Relaxed point defects in Mg2InSbN4 (Pmn21)

Each is one defect in a periodic cell, named by the atoms that it adds and removes. Nearby atoms may have rearranged, and its site needn't be the most stable one. Unless it was free, the lattice is the bulk crystal's, which may come from another functional.

One interstitial Al atom (AlIn8Mg16N32Sb8), relaxed in r2SCAN with the lattice free:
65
Lattice="6.8686 5.992 5.4668 -6.8686 5.992 5.4668 -6.8686 -6.0644 5.5451" pbc="T T T"
Mg -1.764 -1.092 2.809
In 0.014 1.515 2.948
N -3.48 -2.134 3.353
N -1.922 0.868 3.505
Sb 0.014 3.929 5.349
In -3.489 -2.098 5.548
Mg -5.112 1.152 5.522
In -3.451 3.947 5.456
In 3.478 3.947 5.456
Sb -6.855 4.068 5.503
Mg -1.735 0.915 5.574
N -1.598 4.98 5.913
N 1.626 4.98 5.913
N 0.014 2.03 5.998
N -6.855 2.162 6.107
N -1.643 -1.08 6.196
N -5.206 4.99 6.165
N 5.233 4.99 6.165
N -5.4 -1.295 6.274
N -3.397 1.924 6.267
N -6.855 -4.136 6.391
Al -6.855 -2.41 6.893
Mg -1.776 4.971 7.996
Mg 1.804 4.971 7.996
Sb -3.435 7.942 8.171
Sb 3.463 7.942 8.171
In 0.014 8.009 8.209
Mg -1.693 -1.075 8.294
Sb -10.325 1.937 8.265
Sb -3.385 1.937 8.265
In -6.855 2.017 8.272
In 0.014 1.977 8.26
Mg -5.077 4.9 8.276
Mg -8.662 -1.014 8.392
Mg -5.048 -1.014 8.392
N 0.014 4.075 8.642
N -10.311 -2.193 8.833
N -3.399 -2.193 8.833
N -6.855 -2.136 8.824
N -3.361 3.858 8.82
N -1.815 6.959 8.838
N 1.843 6.959 8.838
N -1.778 0.936 8.927
N -8.673 0.987 8.888
N -5.036 0.987 8.888
N -6.855 4.06 8.998
N -4.919 6.86 8.972
Sb 0.014 5.193 10.281
Mg -8.56 0.962 10.983
Mg -5.15 0.962 10.983
In -3.352 3.894 11.015
Sb -6.855 3.975 11.005
Mg -5.106 6.907 11.041
Mg -1.729 7.144 10.989
Mg -12.062 0.942 11.067
Mg -1.647 0.942 11.067
N -6.855 2.041 11.566
N -10.297 1.838 11.72
N -3.413 1.838 11.72
N -1.441 4.697 11.741
N -5.198 4.912 11.662
N -3.444 7.916 11.734
Mg -5.148 4.917 13.76
N -5.064 6.928 14.394
N -6.855 3.984 14.508
